Relaxed structures from a DFT study of the aqueous cleavage of the Si-F bond of Si(SiH3)3-F (a cluster model of silicon after a halogen's etch) by OH⁻; 3 further explicit waters

They can include metastable forms and fragments. Learned potentials proposed many of the starting structures.

The reactants' complex (1 F, 16 H, 4 O and 4 Si atoms, charge -1, singlet), relaxed in B3LYP-D4 in a continuum of water:
25
pbc="F F F"
Si 0.284 2.288 2.484
Si -1.187 1.026 1.156
Si -0.989 -1.302 1.344
Si -1.469 1.864 -1.019
F -2.683 1.341 1.869
O 2.316 -2.983 -0.356
O 1.063 0.578 0.073
O 1.364 -1.036 -1.846
O -0.719 -1.934 -3.148
H 0.838 3.437 1.719
H -0.421 2.833 3.678
H 1.423 1.46 2.962
H -1.013 -1.949 0.008
H 0.277 -1.682 2.026
H -2.118 -1.865 2.139
H -2.839 2.429 -1.176
H -0.496 2.949 -1.307
H -1.301 0.802 -2.044
H 2.062 -2.738 0.546
H 1.743 0.301 0.705
H 1.18 -0.074 -0.741
H 2.038 -0.692 -2.449
H 0.088 -1.566 -2.655
H 1.962 -2.231 -0.936
H -1.402 -1.257 -3.032

The products' complex (1 F, 16 H, 4 O and 4 Si atoms, charge -1, singlet), relaxed in B3LYP-D4 in a continuum of water:
25
pbc="F F F"
Si 1.188 2.294 1.481
Si 1.091 0.306 0.222
Si -0.013 -1.335 1.503
Si 3.286 -0.422 -0.193
F -2.134 0.792 -1.182
O 0.353 0.534 -1.254
O -0.054 -1.961 -2.581
O -3.052 1.744 1.067
O -2.642 -1.737 -1.493
H -0.173 2.782 1.839
H 1.938 2.05 2.743
H 1.878 3.376 0.727
H -1.42 -0.952 1.788
H -0.019 -2.651 0.81
H 0.697 -1.497 2.802
H 4.049 0.587 -0.977
H 3.292 -1.702 -0.951
H 3.986 -0.638 1.102
H -0.655 0.682 -1.239
H 0.236 -1.096 -2.226
H -2.517 -0.754 -1.376
H -2.278 2.056 1.559
H -2.682 1.385 0.216
H -0.983 -2.016 -2.262
H -3.371 -1.828 -2.124

An intermediate (1 F, 16 H, 4 O and 4 Si atoms, charge -1, singlet), relaxed in B3LYP-D4 in a continuum of water:
25
pbc="F F F"
Si 0.055 2.992 -0.318
Si -0.244 0.784 -1.071
Si 1.169 -0.087 -2.737
Si -2.136 -0.441 -0.405
F -1.355 1.489 -2.362
O 1.025 -2.66 0.465
O 0.028 -2.477 3.105
O -0.229 0.318 2.756
O 0.793 0.021 0.28
H 0.453 3.908 -1.428
H 1.084 3.14 0.753
H -1.217 3.545 0.235
H 0.879 -1.534 -2.973
H 1.057 0.588 -4.062
H 2.605 -0.02 -2.332
H -1.935 -1.391 0.724
H -3.239 0.48 -0.001
H -2.664 -1.24 -1.549
H 0.393 -3.047 -0.159
H 0.362 -2.659 2.199
H -0.091 -1.502 3.103
H 0.391 0.854 3.272
H 0.177 0.256 1.848
H 0.937 -1.675 0.343
H 1.702 0.356 0.31
